Relaxed surfaces of TaNiSi (Pnma)

Miller indices refer to the conventional cell with roughly a = 6.2 Å, b = 3.7 Å, c = 7.0 Å. A slab's termination, or an adsorbate's site, needn't be the most stable one. Unless it was free, the lattice is the bulk crystal's, which may come from another functional.

A (001) slab (8 Ni, 8 Si and 8 Ta atoms), relaxed in RPBE:
24
Lattice="3.7138 0 0 0 6.2543 0 0 0 28.1527" pbc="T T F"
Ni 0.928 0.873 7.613
Si 0.928 4.755 7.722
Ta 2.785 2.979 8.308
Ta 2.785 6.062 9.164
Si 0.928 1.701 9.725
Ni 0.928 4.037 10.074
Ni 2.785 2.171 10.981
Si 2.785 4.515 11.348
Ta 0.928 0.104 11.79
Ta 0.928 3.233 12.832
Si 2.785 1.365 13.244
Ni 2.785 5.275 13.582
Ni 0.928 0.98 14.571
Si 0.928 4.889 14.909
Ta 2.785 3.021 15.321
Ta 2.785 6.15 16.363
Si 0.928 1.74 16.805
Ni 0.928 4.084 17.172
Ni 2.785 2.218 18.078
Si 2.785 4.553 18.428
Ta 0.928 0.192 18.989
Ta 0.928 3.276 19.845
Si 2.785 1.499 20.43
Ni 2.785 5.382 20.54

A (001) slab with H added as an adsorbate (1 H, 16 Ni, 16 Si and 16 Ta atoms), relaxed in RPBE with the first 36 atoms held:
49
Lattice="3.7138 6.2543 0 -3.7138 6.2543 0 0 0 28.1527" pbc="T T F"
Ni -2.785 7.127 6.363
Ni 0.928 7.127 6.363
Si -2.785 4.755 6.472
Si 0.928 4.755 6.472
Ta -0.928 2.979 7.058
Ta -0.928 9.233 7.058
Ta -0.928 6.062 7.914
Ta 2.785 6.062 7.914
Si 0.928 1.701 8.475
Si 0.928 7.955 8.475
Ni 0.928 4.037 8.824
Ni 0.928 10.291 8.824
Ni -0.928 2.171 9.731
Ni -0.928 8.425 9.731
Si -0.928 4.515 10.098
Si -0.928 10.769 10.098
Ta -2.785 6.358 10.54
Ta 0.928 6.358 10.54
Ta 0.928 3.233 11.582
Ta 0.928 9.488 11.582
Si -0.928 7.619 11.994
Si 2.785 7.619 11.994
Ni -0.928 5.275 12.332
Ni 2.785 5.275 12.332
Ni -2.785 7.234 13.321
Ni 0.928 7.234 13.321
Si -2.785 4.889 13.659
Si 0.928 4.889 13.659
Ta -0.928 3.021 14.071
Ta -0.928 9.275 14.071
Ta -0.928 6.15 15.113
Ta 2.785 6.15 15.113
Si 0.928 1.74 15.555
Si 0.928 7.994 15.555
Ni 0.928 4.084 15.922
Ni 0.928 10.338 15.922
Ni -0.929 2.196 16.832
Ni -0.927 8.45 16.832
Si -0.929 4.538 17.189
Si -0.928 10.792 17.189
Ta -2.785 6.469 17.659
Ta 0.928 6.398 17.786
Ta 0.928 3.256 18.585
Ta 0.929 9.506 18.618
Si -0.939 7.726 19.167
Si 2.796 7.726 19.167
Ni -1.138 5.341 19.322
Ni 2.995 5.341 19.322
H -2.785 4.691 19.97

A (001) slab with H added as an adsorbate (1 H, 16 Ni, 16 Si and 16 Ta atoms), relaxed in RPBE with the first 36 atoms held:
49
Lattice="3.7138 6.2543 0 -3.7138 6.2543 0 0 0 28.1527" pbc="T T F"
Ni -2.785 7.127 6.363
Ni 0.928 7.127 6.363
Si -2.785 4.755 6.472
Si 0.928 4.755 6.472
Ta -0.928 2.979 7.058
Ta -0.928 9.233 7.058
Ta -0.928 6.062 7.914
Ta 2.785 6.062 7.914
Si 0.928 1.701 8.475
Si 0.928 7.955 8.475
Ni 0.928 4.037 8.824
Ni 0.928 10.291 8.824
Ni -0.928 2.171 9.731
Ni -0.928 8.425 9.731
Si -0.928 4.515 10.098
Si -0.928 10.769 10.098
Ta -2.785 6.358 10.54
Ta 0.928 6.358 10.54
Ta 0.928 3.233 11.582
Ta 0.928 9.488 11.582
Si -0.928 7.619 11.994
Si 2.785 7.619 11.994
Ni -0.928 5.275 12.332
Ni 2.785 5.275 12.332
Ni -2.785 7.234 13.321
Ni 0.928 7.234 13.321
Si -2.785 4.889 13.659
Si 0.928 4.889 13.659
Ta -0.928 3.021 14.071
Ta -0.928 9.275 14.071
Ta -0.928 6.15 15.113
Ta 2.785 6.15 15.113
Si 0.928 1.74 15.555
Si 0.928 7.994 15.555
Ni 0.928 4.084 15.922
Ni 0.928 10.338 15.922
Ni -0.918 2.203 16.828
Ni -0.925 8.47 16.829
Si -0.932 4.544 17.182
Si -0.94 10.799 17.195
Ta 0.928 6.455 17.687
Ta -2.765 6.427 17.75
Ta 0.892 3.303 18.646
Ta 0.923 9.507 18.591
Si -0.935 7.74 19.166
Si 2.784 7.741 19.152
Ni -0.817 5.347 19.323
Ni 2.883 5.384 19.301
H 0.465 4.492 20.1
